Relaxed crystal structures

TmRhO3 (Pnma), relaxed in r2SCAN+rVV10:
{"group": "Pnma", "cell": {"a": 5.702, "b": 7.459, "c": 5.137}, "sites": [["Tm", "4c", 0.0875, 0.25, 0.4673], ["Rh", "4a", 0, 0, 0], ["O", "4c", 0.4431, 0.25, 0.642], ["O", "8d", 0.1877, 0.564, 0.6727]]}
